Relaxed surfaces of TaMnGa2Al4 (P4/mmm)

Miller indices refer to the conventional cell with roughly a = 3.8 Å, c = 8.3 Å. A slab's termination, or an adsorbate's site, needn't be the most stable one. Unless it was free, the lattice is the bulk crystal's, which may come from another functional.

A (112) slab (16 Al, 8 Ga, 4 Mn and 4 Ta atoms, net moment 11.3 μB), relaxed in r2SCAN:
32
Lattice="5.3927 0 0 0 9.8375 0 0 0 21.7673" pbc="T T F"
Ga 2.696 6.787 7.113
Ga 2.696 1.855 7.258
Al 1.324 4.319 7.418
Al 4.069 4.319 7.418
Al 1.318 9.311 7.41
Al 4.075 9.311 7.41
Mn 0 1.857 7.597
Ta 0 6.772 7.583
Al 1.367 2.853 9.72
Al 4.026 2.853 9.72
Ta 2.696 5.38 9.722
Al 1.364 7.875 9.718
Al 4.029 7.875 9.718
Ga 0 0.402 9.757
Mn 2.696 0.461 9.77
Ga 0 5.324 9.755
Al 1.332 1.453 12.049
Al 4.06 1.453 12.049
Ta 0 3.948 12.045
Ga 2.696 4.005 12.012
Al 1.329 6.475 12.047
Al 4.063 6.475 12.047
Mn 0 8.868 11.997
Ga 2.696 8.927 12.011
Ta 2.696 2.556 14.184
Mn 2.696 7.472 14.17
Al 1.372 5.009 14.349
Al 4.02 5.009 14.349
Al 1.379 0.017 14.357
Al 4.014 0.017 14.357
Ga 0 7.474 14.509
Ga 0 2.541 14.654

A (112) slab with H added as an adsorbate (32 Al, 16 Ga, 1 H, 8 Mn and 8 Ta atoms, net moment 22.4 μB), relaxed in r2SCAN with the first 32 atoms held:
65
Lattice="-10.7853 0 0 -5.3927 -9.8375 0 0 0 21.7673" pbc="T T F"
Ga -8.089 -3.05 5.863
Ga -2.696 -3.05 5.863
Ga -13.482 -7.983 6.008
Ga -8.089 -7.983 6.008
Al -12.109 -5.518 6.168
Al -9.461 -5.518 6.168
Al -6.717 -5.518 6.168
Al -4.069 -5.518 6.168
Al -9.468 -0.526 6.16
Al -6.71 -0.526 6.16
Al -4.075 -0.526 6.16
Al -1.318 -0.526 6.16
Mn -10.785 -7.981 6.347
Mn -5.393 -7.981 6.347
Ta -10.785 -3.065 6.333
Ta -5.393 -3.065 6.333
Mn -13.482 -9.377 8.52
Ga -10.785 -9.436 8.507
Mn -8.089 -9.377 8.52
Ga -5.393 -9.436 8.507
Al -12.152 -6.984 8.47
Al -9.418 -6.984 8.47
Al -6.76 -6.984 8.47
Al -4.026 -6.984 8.47
Ga -10.785 -4.514 8.505
Ta -8.089 -4.457 8.472
Ga -5.393 -4.514 8.505
Ta -2.696 -4.457 8.472
Al -9.421 -1.963 8.468
Al -6.757 -1.963 8.468
Al -4.029 -1.963 8.468
Al -1.364 -1.963 8.468
Mn -10.787 -0.973 10.744
Mn -5.403 -0.967 10.747
Al -14.844 -8.394 10.786
Al -12.114 -8.398 10.79
Al -9.457 -8.391 10.792
Al -6.739 -8.398 10.781
Ga -13.475 -5.85 10.75
Ta -10.789 -5.893 10.799
Ta -5.382 -5.896 10.826
Ga -8.088 -5.837 10.763
Al -12.119 -3.359 10.787
Al -9.459 -3.361 10.797
Al -6.723 -3.365 10.805
Al -4.065 -3.346 10.772
Ga -8.093 -0.918 10.761
Ga -2.707 -0.917 10.753
Ta -8.12 -7.298 12.925
Mn -8.091 -2.368 12.927
Mn -2.708 -2.377 12.901
Ta -13.521 -7.246 12.956
Al -12.184 -9.81 13.121
Al -9.434 -9.826 13.095
Al -12.146 -4.803 13.089
Al -9.41 -4.83 13.098
Al -6.764 -4.837 13.106
Al -4.012 -4.766 13.054
Al -9.417 -0.021 13.096
Al -1.415 -0.039 13.101
Ga -5.458 -7.476 13.282
Ga -10.795 -2.377 13.262
Ga -5.405 -2.352 13.274
Ga -10.818 -7.29 13.412
H -3.892 -6.4 14.184

A (112) slab with H added as an adsorbate (32 Al, 16 Ga, 1 H, 8 Mn and 8 Ta atoms, net moment 22.7 μB), relaxed in r2SCAN with the first 32 atoms held:
65
Lattice="-10.7853 0 0 -5.3927 -9.8375 0 0 0 21.7673" pbc="T T F"
Ga -8.089 -3.05 5.863
Ga -2.696 -3.05 5.863
Ga -13.482 -7.983 6.008
Ga -8.089 -7.983 6.008
Al -12.109 -5.518 6.168
Al -9.461 -5.518 6.168
Al -6.717 -5.518 6.168
Al -4.069 -5.518 6.168
Al -9.468 -0.526 6.16
Al -6.71 -0.526 6.16
Al -4.075 -0.526 6.16
Al -1.318 -0.526 6.16
Mn -10.785 -7.981 6.347
Mn -5.393 -7.981 6.347
Ta -10.785 -3.065 6.333
Ta -5.393 -3.065 6.333
Mn -13.482 -9.377 8.52
Ga -10.785 -9.436 8.507
Mn -8.089 -9.377 8.52
Ga -5.393 -9.436 8.507
Al -12.152 -6.984 8.47
Al -9.418 -6.984 8.47
Al -6.76 -6.984 8.47
Al -4.026 -6.984 8.47
Ga -10.785 -4.514 8.505
Ta -8.089 -4.457 8.472
Ga -5.393 -4.514 8.505
Ta -2.696 -4.457 8.472
Al -9.421 -1.963 8.468
Al -6.757 -1.963 8.468
Al -4.029 -1.963 8.468
Al -1.364 -1.963 8.468
Mn -10.785 -0.973 10.745
Mn -5.394 -0.973 10.745
Al -14.842 -8.379 10.801
Al -12.122 -8.379 10.801
Al -9.462 -8.393 10.805
Al -6.716 -8.393 10.805
Ta -10.78 -5.891 10.793
Ta -5.398 -5.891 10.793
Ga -13.482 -5.835 10.76
Ga -8.089 -5.822 10.779
Al -12.115 -3.367 10.794
Al -9.455 -3.36 10.797
Al -6.723 -3.36 10.797
Al -4.064 -3.367 10.793
Ga -8.089 -0.91 10.758
Ga -2.697 -0.911 10.753
Ta -13.482 -7.282 12.931
Mn -8.089 -2.362 12.919
Mn -2.697 -2.366 12.911
Ta -8.089 -7.29 13.007
Al -14.8 -9.815 13.113
Al -12.164 -9.815 13.113
Al -9.409 -9.83 13.107
Al -6.77 -9.829 13.108
Al -12.16 -4.832 13.093
Al -9.413 -4.82 13.104
Al -6.765 -4.821 13.105
Al -4.018 -4.832 13.093
Ga -10.789 -2.365 13.252
Ga -5.39 -2.365 13.252
Ga -10.793 -7.306 13.415
Ga -5.386 -7.304 13.418
H -8.097 -7.562 14.778
